Relaxed structures: amorphous Zn0.6B0.4O1.2 on GaN

The learned potential PET-MAD made the insulator by melting and quenching. DFT then relaxed each cell, the stacks only partly.

A periodic stack with two interfaces, and hydrogen caps where the channel is cut (B26Ga120H18N120O87Zn39), relaxed in r2SCAN:
410
Lattice="9.5674 5.5237 0 -9.5674 5.5237 0 0 0 49.1453" pbc="T T T"
Ga -1.617 2.786 0.017
Ga -3.186 5.574 0.009
Ga 4.755 8.237 0.047
Ga -9.51 5.523 0.148
Ga -6.418 5.535 0.052
N 3.162 1.848 0.636
N -4.793 4.614 0.585
N 1.608 4.627 0.613
N 4.786 4.619 0.604
N -3.155 7.413 0.604
N 0.011 7.398 0.611
N -1.566 10.14 0.622
N -3.197 1.851 0.652
N -0.014 1.86 0.665
N -1.615 4.629 0.652
N 3.193 7.358 0.731
N 1.625 10.083 0.693
Ga -3.19 1.841 2.595
Ga 3.185 1.846 2.591
Ga -0.002 1.851 2.608
Ga -4.783 4.604 2.579
Ga -1.596 4.608 2.592
Ga 1.598 4.61 2.573
Ga 4.779 4.608 2.57
Ga -3.177 7.377 2.563
Ga -0.001 7.375 2.562
Ga 3.185 7.363 2.628
Ga -1.596 10.119 2.58
Ga 1.603 10.112 2.623
N 0 0 3.237
N -4.784 2.762 3.237
N -1.595 2.762 3.237
N 1.595 2.762 3.237
N 4.784 2.762 3.237
N -6.378 5.524 3.237
N -3.189 5.524 3.237
N 0 5.524 3.237
N 3.189 5.524 3.237
N 6.378 5.524 3.237
N -1.595 8.286 3.237
N 1.595 8.286 3.237
Ga 0 0 5.194
Ga -4.784 2.762 5.194
Ga -1.595 2.762 5.194
Ga 1.595 2.762 5.194
Ga 4.784 2.762 5.194
Ga -6.378 5.524 5.194
Ga -3.189 5.524 5.194
Ga 0 5.524 5.194
Ga 3.189 5.524 5.194
Ga 6.378 5.524 5.194
Ga -1.595 8.286 5.194
Ga 1.595 8.286 5.194
N -3.189 1.841 5.835
N 0 1.841 5.835
N 3.189 1.841 5.835
N -7.973 4.603 5.835
N -4.784 4.603 5.835
N -1.595 4.603 5.835
N 1.595 4.603 5.835
N 4.784 4.603 5.835
N 7.973 4.603 5.835
N -3.189 7.365 5.835
N 0 7.365 5.835
N 3.189 7.365 5.835
Ga -3.189 1.841 7.792
Ga 0 1.841 7.792
Ga 3.189 1.841 7.792
Ga -7.973 4.603 7.792
Ga -4.784 4.603 7.792
Ga -1.595 4.603 7.792
Ga 1.595 4.603 7.792
Ga 4.784 4.603 7.792
Ga 7.973 4.603 7.792
Ga -3.189 7.365 7.792
Ga 0 7.365 7.792
Ga 3.189 7.365 7.792
N 0 0 8.432
N -4.784 2.762 8.432
N -1.595 2.762 8.432
N 1.595 2.762 8.432
N 4.784 2.762 8.432
N -6.378 5.524 8.432
N -3.189 5.524 8.432
N 0 5.524 8.432
N 3.189 5.524 8.432
N 6.378 5.524 8.432
N -1.595 8.286 8.432
N 1.595 8.286 8.432
Ga 0 0 10.389
Ga -4.784 2.762 10.389
Ga -1.595 2.762 10.389
Ga 1.595 2.762 10.389
Ga 4.784 2.762 10.389
Ga -6.378 5.524 10.389
Ga -3.189 5.524 10.389
Ga 0 5.524 10.389
Ga 3.189 5.524 10.389
Ga 6.378 5.524 10.389
Ga -1.595 8.286 10.389
Ga 1.595 8.286 10.389
N -3.189 1.841 11.029
N 0 1.841 11.029
N 3.189 1.841 11.029
N -7.973 4.603 11.029
N -4.784 4.603 11.029
N -1.595 4.603 11.029
N 1.595 4.603 11.029
N 4.784 4.603 11.029
N 7.973 4.603 11.029
N -3.189 7.365 11.029
N 0 7.365 11.029
N 3.189 7.365 11.029
H -3.189 1.841 12.049
H 0 1.841 12.049
H 3.189 1.841 12.049
H -7.973 4.603 12.049
H -1.595 4.603 12.049
H 4.784 4.603 12.049
H -3.189 7.365 12.049
H 0 7.365 12.049
H 3.189 7.365 12.049
H -3.189 1.841 16.009
H 0 1.841 16.009
H 3.189 1.841 16.009
H -7.973 4.603 16.009
H -1.595 4.603 16.009
H 4.784 4.603 16.009
H -3.189 7.365 16.009
H 0 7.365 16.009
H 3.189 7.365 16.009
N -3.189 1.841 17.029
N 0 1.841 17.029
N 3.189 1.841 17.029
N -7.973 4.603 17.029
N -4.784 4.603 17.029
N -1.595 4.603 17.029
N 1.595 4.603 17.029
N 4.784 4.603 17.029
N 7.973 4.603 17.029
N -3.189 7.365 17.029
N 0 7.365 17.029
N 3.189 7.365 17.029
Ga 0 0 17.669
Ga -4.784 2.762 17.669
Ga -1.595 2.762 17.669
Ga 1.595 2.762 17.669
Ga 4.784 2.762 17.669
Ga -6.378 5.524 17.669
Ga -3.189 5.524 17.669
Ga 0 5.524 17.669
Ga 3.189 5.524 17.669
Ga 6.378 5.524 17.669
Ga -1.595 8.286 17.669
Ga 1.595 8.286 17.669
N 0 0 19.626
N -4.784 2.762 19.626
N -1.595 2.762 19.626
N 1.595 2.762 19.626
N 4.784 2.762 19.626
N -6.378 5.524 19.626
N -3.189 5.524 19.626
N 0 5.524 19.626
N 3.189 5.524 19.626
N 6.378 5.524 19.626
N -1.595 8.286 19.626
N 1.595 8.286 19.626
Ga -3.189 1.841 20.266
Ga 0 1.841 20.266
Ga 3.189 1.841 20.266
Ga -7.973 4.603 20.266
Ga -4.784 4.603 20.266
Ga -1.595 4.603 20.266
Ga 1.595 4.603 20.266
Ga 4.784 4.603 20.266
Ga 7.973 4.603 20.266
Ga -3.189 7.365 20.266
Ga 0 7.365 20.266
Ga 3.189 7.365 20.266
N -3.189 1.841 22.223
N 0 1.841 22.223
N 3.189 1.841 22.223
N -7.973 4.603 22.223
N -4.784 4.603 22.223
N -1.595 4.603 22.223
N 1.595 4.603 22.223
N 4.784 4.603 22.223
N 7.973 4.603 22.223
N -3.189 7.365 22.223
N 0 7.365 22.223
N 3.189 7.365 22.223
Ga 0 0 22.863
Ga -4.784 2.762 22.863
Ga -1.595 2.762 22.863
Ga 1.595 2.762 22.863
Ga 4.784 2.762 22.863
Ga -6.378 5.524 22.863
Ga -3.189 5.524 22.863
Ga 0 5.524 22.863
Ga 3.189 5.524 22.863
Ga 6.378 5.524 22.863
Ga -1.595 8.286 22.863
Ga 1.595 8.286 22.863
N 0 0 24.82
N -4.784 2.762 24.82
N -1.595 2.762 24.82
N 1.595 2.762 24.82
N 4.784 2.762 24.82
N -6.378 5.524 24.82
N -3.189 5.524 24.82
N 0 5.524 24.82
N 3.189 5.524 24.82
N 6.378 5.524 24.82
N -1.595 8.286 24.82
N 1.595 8.286 24.82
Ga -7.965 4.613 25.441
Ga 1.599 4.603 25.419
Ga -0.015 7.371 25.448
Ga 3.19 7.364 25.432
Ga -0.002 1.837 25.522
Ga 3.19 1.845 25.478
Ga -4.786 4.593 25.452
Ga -1.606 4.599 25.465
Ga 4.786 4.592 25.513
Ga 7.981 4.612 25.467
Ga -3.194 7.371 25.466
Ga 6.384 7.36 25.489
N 1.592 4.617 27.326
N 3.175 1.846 27.432
N -7.928 4.609 27.363
N -4.782 4.555 27.38
N -1.624 4.609 27.428
N 8.009 4.636 27.399
N 6.397 7.337 27.443
N -3.211 7.379 27.402
N -0.06 7.384 27.411
N 3.162 7.355 27.354
N 0.006 1.829 27.553
N 4.781 4.573 27.55
Ga -0.015 5.535 27.927
Ga 1.575 8.285 27.921
Ga -6.348 5.506 28.038
Ga -3.24 5.533 28.013
Ga 3.17 5.556 28.02
Ga 4.765 8.246 28.047
Ga 1.613 2.8 28.055
Ga 6.421 5.506 28.104
Ga -1.644 8.334 28.06
Ga 0.062 10.98 28.126
Ga -1.615 2.779 28.153
Ga -4.792 8.211 28.175
O 1.831 3.434 29.85
O 0.184 5.207 29.782
O -5.961 5.59 29.834
O -3.454 5.678 29.85
O 2.564 5.658 29.849
O 4.641 7.736 29.784
O 1.509 8.335 29.761
O -1.917 8.647 29.84
B 1.488 4.771 29.902
O 0.464 10.553 29.89
O -1.884 2.993 29.972
O 6.629 5.359 29.99
O -4.84 7.747 30.023
B -4.727 6.237 30.352
B 1.135 9.494 30.434
B 7.005 4.099 30.532
Zn -1.735 4.782 30.641
Zn 6.284 7.386 30.701
Zn 3.023 7.436 30.774
Zn 3.483 3.208 31.21
Zn -6.992 5.658 31.604
O 1.661 9.545 31.699
O -4.825 5.993 31.803
O -2.902 9.335 31.831
O 2.273 1.947 32.082
O -1.471 6.015 32.062
O -3.703 2.338 32.531
O 3.794 4.595 32.53
Zn -2.814 7.507 32.496
O 0.898 6.521 32.567
B -0.437 6.66 32.683
O 3.462 7.632 32.681
B 1.311 2.074 33.04
Zn 5.577 4.908 33.026
B -4.964 6.305 33.16
Zn 2.111 5.064 33.28
B 4.684 7.754 33.275
Zn 1.719 8.295 33.34
O 0.673 0.947 33.466
O 1.002 3.337 33.505
O -0.992 7.62 33.579
O -6.062 5.607 33.731
O -4.175 7.167 33.767
O 0.202 9.646 33.848
O 6.947 5.807 34.003
Zn -2.602 2.195 34.159
B -0.88 8.877 34.157
B -9.079 5.461 34.447
O 4.881 7.761 34.643
O -1.879 9.276 34.961
Zn 0.082 3.886 35.079
O 1.306 5.373 35.133
B -6.492 5.539 35.053
B 7.56 5.202 35.168
O -7.837 5.242 35.3
O 1.605 7.781 35.301
O 8.961 5.785 35.371
O -1.64 3.242 35.484
B 1.209 6.577 35.796
O -5.627 5.686 36.072
Zn 5.243 6.731 36.246
O 6.769 5.473 36.346
B -2.039 2.848 36.804
Zn 1.393 9.11 36.773
Zn -4.767 4.245 37.04
O 0.619 6.629 37.043
Zn 0.086 0.805 37.099
O -3.378 2.908 37.127
O -1.105 2.366 37.647
Zn 7.17 4.253 37.7
O 4.244 6.24 37.751
O 3.038 9.071 37.795
O 1.697 1.238 37.931
Zn -5.961 6.642 37.877
O -0.076 9.81 37.866
B 0.432 5.631 37.985
Zn 3.336 4.711 38.189
O 1.391 4.699 38.266
O -4.343 5.583 38.462
O -0.764 5.611 38.646
Zn -2.558 6.44 38.688
O -2.86 8.295 38.709
O 3.585 2.935 38.881
Zn 1.53 2.721 39.098
B 2.939 8.633 39.076
O 8.037 5.459 39.238
B -0.464 10.125 39.166
Zn 5.055 6.909 39.353
Zn -1.328 1.801 39.628
O 1.734 8.21 39.595
Zn 5.243 3.232 39.85
Zn -4.101 4.267 39.947
O 4.043 8.561 39.892
O 0.113 2.804 40.348
Zn -0.53 4.534 40.261
O 5.024 5.224 40.279
O 0.019 9.628 40.354
O -3.066 2.305 40.517
O -2.608 5.273 40.5
B 0.941 8.663 40.622
B 5.763 5.035 41.414
O 5.974 3.717 41.747
B -2.139 5.749 41.706
B -3.352 1.934 41.841
O -0.795 5.563 41.922
O 1.067 8.143 41.877
O 6.19 6.101 42.179
O -2.99 6.317 42.612
O -3.665 2.845 42.796
Zn -2.551 8.197 43.027
B 0.329 8.01 43.062
O -0.711 8.784 43.462
O 3.499 4.708 43.629
Zn -3.364 4.71 43.72
Zn -0.245 5.285 43.827
O 0.758 6.998 43.885
Zn 2.455 6.234 44.174
B 2.649 3.787 44.289
Zn 5.209 4.375 44.389
O 3.074 2.576 44.625
Zn 5.195 7.764 44.584
O 1.442 4.411 44.694
O -1.735 4.573 44.672
O -4.88 4.195 44.803
O -3.08 8.618 44.847
Zn 2.79 9.329 44.931
O 5.762 6.075 45.143
O 3.244 7.504 45.349
O -8.164 4.868 45.452
Zn -1.136 9.338 45.452
O 8.07 5.765 45.612
B 6.762 5.84 46.082
Zn 3.102 2.077 46.444
Zn -1.612 4.614 46.548
Zn -3.204 7.584 46.522
Zn -0.434 1.561 46.579
Zn -4.765 4.459 46.722
Zn 1.527 4.746 46.671
B -7.933 5.24 46.724
B 3.132 7.432 46.889
O -6.614 5.501 47.231
O -1.541 8.353 47.158
O -1.617 2.812 47.329
O 1.5 2.826 47.269
O -0.086 5.484 47.323
O -3.285 5.567 47.259
O 6.418 5.567 47.346
O 3.046 5.979 47.286
O -4.87 8.079 47.328
O 2.001 8.201 47.322
O 4.429 8.132 47.352
O -9.012 5.639 47.489
Ga -1.537 8.329 48.995
Ga 1.561 2.781 49.139
Ga 4.775 2.771 49.138
Ga 6.401 5.54 49.135
Ga -0.017 5.558 49.139
Ga 3.207 5.58 49.132
Ga 1.637 8.251 49.118

A periodic stack with two interfaces, and hydrogen caps where the channel is cut (B26Ga120H18N120O87Zn39), relaxed in r2SCAN:
410
Lattice="9.5674 5.5237 0 -9.5674 5.5237 0 0 0 48.4405" pbc="T T T"
Ga -1.569 2.77 0.004
Ga -6.363 5.489 0.006
Ga -3.171 5.52 0.059
Ga -4.748 8.286 0.052
Ga -1.585 8.29 0.121
Ga 0.034 5.511 0.174
N 0.013 1.838 0.622
N -3.202 1.869 0.58
N 4.804 4.609 0.641
N -6.351 7.336 0.618
N 3.171 7.376 0.573
N 1.591 10.117 0.581
N -4.766 4.606 0.677
N -1.59 4.589 0.683
N 1.637 4.579 0.691
N 7.977 4.624 0.657
N -3.181 7.351 0.691
N 0.021 7.373 0.69
Ga -3.193 1.845 2.562
Ga 0.003 1.838 2.576
Ga -4.782 4.603 2.606
Ga -1.599 4.597 2.619
Ga 1.608 4.596 2.611
Ga 4.787 4.609 2.585
Ga 7.974 4.614 2.589
Ga -6.376 7.36 2.581
Ga -3.19 7.363 2.622
Ga 0.01 7.374 2.617
Ga 3.181 7.368 2.554
Ga 1.588 10.122 2.556
N 0 0 3.237
N -4.784 2.762 3.237
N -1.595 2.762 3.237
N 1.595 2.762 3.237
N 4.784 2.762 3.237
N -6.378 5.524 3.237
N -3.189 5.524 3.237
N 0 5.524 3.237
N 3.189 5.524 3.237
N 6.378 5.524 3.237
N -1.595 8.286 3.237
N 1.595 8.286 3.237
Ga 0 0 5.194
Ga -4.784 2.762 5.194
Ga -1.595 2.762 5.194
Ga 1.595 2.762 5.194
Ga 4.784 2.762 5.194
Ga -6.378 5.524 5.194
Ga -3.189 5.524 5.194
Ga 0 5.524 5.194
Ga 3.189 5.524 5.194
Ga 6.378 5.524 5.194
Ga -1.595 8.286 5.194
Ga 1.595 8.286 5.194
N -3.189 1.841 5.834
N 0 1.841 5.834
N 3.189 1.841 5.834
N -7.973 4.603 5.834
N -4.784 4.603 5.834
N -1.595 4.603 5.834
N 1.595 4.603 5.834
N 4.784 4.603 5.834
N 7.973 4.603 5.834
N -3.189 7.365 5.834
N 0 7.365 5.834
N 3.189 7.365 5.834
Ga -3.189 1.841 7.792
Ga 0 1.841 7.792
Ga 3.189 1.841 7.792
Ga -7.973 4.603 7.792
Ga -4.784 4.603 7.792
Ga -1.595 4.603 7.792
Ga 1.595 4.603 7.792
Ga 4.784 4.603 7.792
Ga 7.973 4.603 7.792
Ga -3.189 7.365 7.792
Ga 0 7.365 7.792
Ga 3.189 7.365 7.792
N 0 0 8.432
N -4.784 2.762 8.432
N -1.595 2.762 8.432
N 1.595 2.762 8.432
N 4.784 2.762 8.432
N -6.378 5.524 8.432
N -3.189 5.524 8.432
N 0 5.524 8.432
N 3.189 5.524 8.432
N 6.378 5.524 8.432
N -1.595 8.286 8.432
N 1.595 8.286 8.432
Ga 0 0 10.389
Ga -4.784 2.762 10.389
Ga -1.595 2.762 10.389
Ga 1.595 2.762 10.389
Ga 4.784 2.762 10.389
Ga -6.378 5.524 10.389
Ga -3.189 5.524 10.389
Ga 0 5.524 10.389
Ga 3.189 5.524 10.389
Ga 6.378 5.524 10.389
Ga -1.595 8.286 10.389
Ga 1.595 8.286 10.389
N -3.189 1.841 11.029
N 0 1.841 11.029
N 3.189 1.841 11.029
N -7.973 4.603 11.029
N -4.784 4.603 11.029
N -1.595 4.603 11.029
N 1.595 4.603 11.029
N 4.784 4.603 11.029
N 7.973 4.603 11.029
N -3.189 7.365 11.029
N 0 7.365 11.029
N 3.189 7.365 11.029
H -3.189 1.841 12.049
H 0 1.841 12.049
H 3.189 1.841 12.049
H -7.973 4.603 12.049
H -1.595 4.603 12.049
H 4.784 4.603 12.049
H -3.189 7.365 12.049
H 0 7.365 12.049
H 3.189 7.365 12.049
H -3.189 1.841 16.009
H 0 1.841 16.009
H 3.189 1.841 16.009
H -7.973 4.603 16.009
H -1.595 4.603 16.009
H 4.784 4.603 16.009
H -3.189 7.365 16.009
H 0 7.365 16.009
H 3.189 7.365 16.009
N -3.189 1.841 17.029
N 0 1.841 17.029
N 3.189 1.841 17.029
N -7.973 4.603 17.029
N -4.784 4.603 17.029
N -1.595 4.603 17.029
N 1.595 4.603 17.029
N 4.784 4.603 17.029
N 7.973 4.603 17.029
N -3.189 7.365 17.029
N 0 7.365 17.029
N 3.189 7.365 17.029
Ga 0 0 17.669
Ga -4.784 2.762 17.669
Ga -1.595 2.762 17.669
Ga 1.595 2.762 17.669
Ga 4.784 2.762 17.669
Ga -6.378 5.524 17.669
Ga -3.189 5.524 17.669
Ga 0 5.524 17.669
Ga 3.189 5.524 17.669
Ga 6.378 5.524 17.669
Ga -1.595 8.286 17.669
Ga 1.595 8.286 17.669
N 0 0 19.626
N -4.784 2.762 19.626
N -1.595 2.762 19.626
N 1.595 2.762 19.626
N 4.784 2.762 19.626
N -6.378 5.524 19.626
N -3.189 5.524 19.626
N 0 5.524 19.626
N 3.189 5.524 19.626
N 6.378 5.524 19.626
N -1.595 8.286 19.626
N 1.595 8.286 19.626
Ga -3.189 1.841 20.266
Ga 0 1.841 20.266
Ga 3.189 1.841 20.266
Ga -7.973 4.603 20.266
Ga -4.784 4.603 20.266
Ga -1.595 4.603 20.266
Ga 1.595 4.603 20.266
Ga 4.784 4.603 20.266
Ga 7.973 4.603 20.266
Ga -3.189 7.365 20.266
Ga 0 7.365 20.266
Ga 3.189 7.365 20.266
N -3.189 1.841 22.223
N 0 1.841 22.223
N 3.189 1.841 22.223
N -7.973 4.603 22.223
N -4.784 4.603 22.223
N -1.595 4.603 22.223
N 1.595 4.603 22.223
N 4.784 4.603 22.223
N 7.973 4.603 22.223
N -3.189 7.365 22.223
N 0 7.365 22.223
N 3.189 7.365 22.223
Ga 0 0 22.863
Ga -4.784 2.762 22.863
Ga -1.595 2.762 22.863
Ga 1.595 2.762 22.863
Ga 4.784 2.762 22.863
Ga -6.378 5.524 22.863
Ga -3.189 5.524 22.863
Ga 0 5.524 22.863
Ga 3.189 5.524 22.863
Ga 6.378 5.524 22.863
Ga -1.595 8.286 22.863
Ga 1.595 8.286 22.863
N 0 0 24.82
N -4.784 2.762 24.82
N -1.595 2.762 24.82
N 1.595 2.762 24.82
N 4.784 2.762 24.82
N -6.378 5.524 24.82
N -3.189 5.524 24.82
N 0 5.524 24.82
N 3.189 5.524 24.82
N 6.378 5.524 24.82
N -1.595 8.286 24.82
N 1.595 8.286 24.82
Ga -4.784 4.602 25.431
Ga 6.381 7.355 25.447
Ga -0.019 1.85 25.456
Ga 3.194 1.845 25.455
Ga -1.593 4.603 25.489
Ga 1.585 4.608 25.488
Ga 4.792 4.609 25.464
Ga 7.972 4.605 25.459
Ga -3.187 7.37 25.456
Ga 0 7.363 25.483
Ga 3.184 7.362 25.462
Ga 1.596 10.125 25.485
N -0.084 1.886 27.401
N 3.185 1.855 27.407
N -4.792 4.585 27.363
N 4.808 4.617 27.396
N 3.174 7.349 27.411
N 6.355 7.329 27.366
N -3.185 7.376 27.394
N 0.001 7.359 27.433
N -1.566 10.137 27.392
N -7.962 4.615 27.476
N -1.621 4.617 27.466
N 1.552 4.599 27.473
Ga 4.78 8.258 27.948
Ga -0.014 0.042 28.008
Ga 1.545 2.732 27.986
Ga 4.801 2.79 28.029
Ga -6.341 5.534 28.019
Ga -3.231 5.54 28.002
Ga 3.198 5.499 28.044
Ga -1.591 8.307 28.047
Ga -1.706 2.77 28.1
Ga -0.046 5.544 28.142
Ga 6.418 5.511 28.091
Ga 1.596 8.259 28.1
O 1.511 2.225 29.803
O -4.678 2.775 29.817
O -3.541 5.646 29.843
O -0.028 0.328 29.855
O -2.215 2.78 29.883
O 4.86 2.821 29.873
O 3.314 5.307 29.852
O 6.54 5.482 29.922
O -5.971 5.622 29.885
O 1.666 8.077 29.934
O -1.595 8.391 29.866
O -0.072 5.612 30.002
B -3.427 2.549 30.45
B 0.719 1.287 30.508
B -4.73 5.342 30.468
Zn 3.275 1.998 30.661
Zn 4.973 4.739 30.676
Zn -2.97 7.403 30.785
Zn 0.056 8.451 30.879
Zn 3.295 8.242 31.043
Zn 1.943 5.615 31.052
Zn 8.044 5.243 31.195
B -0.426 5.564 31.363
O -3.613 2.178 31.745
O 0.768 1.319 31.843
O -4.667 4.972 31.769
O -1.361 6.405 31.896
O 0.501 4.84 32.128
O 2.834 6.807 32.344
O -0.337 9.606 32.287
O 3.231 2.697 32.447
O -6.789 4.096 32.399
O -3.946 7.729 32.477
B 4.57 3.089 32.6
O 4.834 4.456 32.642
B -2.655 1.933 32.725
Zn 1.08 3.021 32.7
B -5.692 4.831 32.708
O 7.477 6.231 32.806
Zn -8.536 5.022 33.274
Zn -2.24 7.094 33.523
O -2.445 2.981 33.569
Zn 1.715 7.642 33.574
Zn 3.949 5.805 33.755
O -5.498 5.449 33.894
O -0.161 2.898 34.218
Zn 7.075 4.986 34.288
O -7.662 6.347 34.434
B -1.451 3.281 34.475
B -6.291 6.34 34.597
O -2.252 8.644 34.745
O 5.496 6.009 34.926
O 1.152 8.826 34.851
O 2.46 6.264 35.01
O -2.636 6.062 35.099
O -5.663 7.204 35.425
Zn 1.036 2.283 35.505
O -1.787 3.913 35.621
O 8.478 5.44 35.709
O 2.211 4.024 35.802
Zn -3.708 7.54 35.788
Zn -0.586 9.001 35.778
B -2.746 4.919 35.865
B 2.213 5.354 36.052
B 5.593 6.683 36.12
Zn 2.536 8.101 36.114
O 4.557 7.413 36.629
B 8.034 6.184 36.752
Zn 3.207 2.759 36.939
O -3.639 4.884 36.852
O 6.756 6.664 36.873
O 1.475 1.877 37.315
O 5.014 3.175 37.252
O 2.081 5.924 37.31
O -0.172 8.339 37.605
O 2.894 9.003 37.733
O -0.695 0.975 37.808
Zn -4.596 3.629 37.816
O -2.468 7.977 37.834
B 0.619 1.2 38.101
B -1.185 7.672 38.266
B -3.667 8.527 38.264
Zn 3.511 6.991 38.452
Zn 0.886 5.907 38.827
Zn 1.355 8.871 38.821
O -0.928 6.731 39.21
O 1.059 0.704 39.314
O -4.327 3.112 39.612
O 5.663 3.287 39.558
O 4.709 6.299 39.828
O 1.941 7.271 39.771
O 0.381 4.376 39.895
B -9.309 5.666 40.255
O 0.222 9.813 40.294
B 5.052 7.556 40.367
B 1.334 3.85 40.741
Zn 4.557 4.497 40.711
Zn -1.013 5.446 40.864
O 2.559 4.382 40.986
Zn -3.231 7.714 40.956
O -0.466 0.826 41.193
O 0.991 2.674 41.408
B -0.403 9.129 41.389
B -0.251 2.151 41.531
O -1.76 9.24 41.576
Zn 1.788 7.142 41.655
O -2.486 6.211 41.818
O 5.057 7.671 41.77
O 4.802 2.793 41.967
O -1.277 2.895 42.047
O 0.342 8.393 42.216
O 0.42 5.683 42.286
B 4.561 6.555 42.422
O 5.327 5.425 42.542
O 3.233 6.505 42.818
Zn 7.195 5.181 42.947
Zn 2.657 4.603 42.988
Zn -1.497 7.833 43.17
B -1.914 2.639 43.26
Zn -3.486 5.334 43.251
B -4.935 8.105 43.283
B 0.176 5.626 43.613
O -1.828 1.392 43.831
O -2.474 3.719 43.879
O 3.64 3.263 43.978
O -4.096 7.203 43.964
O -0.86 6.323 44.205
O 1.087 4.91 44.4
O -1.738 9.416 44.35
O -4.888 4.643 44.698
Zn -1.599 0.943 45.748
Zn -3.076 3.649 45.719
Zn -4.667 6.559 45.717
Zn 6.496 3.757 45.816
Zn -0.174 9.264 45.769
Zn 3.289 3.634 45.853
Zn 0.219 3.72 45.914
B -5.38 4.309 45.927
Zn 1.663 6.371 45.917
Zn -1.472 6.413 46.038
O -1.48 2.824 46.545
O 9.46 5.503 46.532
O 1.345 8.191 46.454
O 1.707 2.771 46.597
O -4.87 3.16 46.556
O -6.092 5.301 46.601
O 3.168 5.429 46.581
O -3.097 5.52 46.619
O 6.449 5.542 46.561
O -4.641 8.304 46.621
O -1.625 8.205 46.722
O 0.044 5.475 46.781
Ga 1.56 8.284 48.322
Ga -0.003 0.008 48.364
Ga 1.625 2.745 48.429
Ga -4.813 2.793 48.42
Ga 3.211 5.507 48.413
Ga 6.383 5.533 48.388
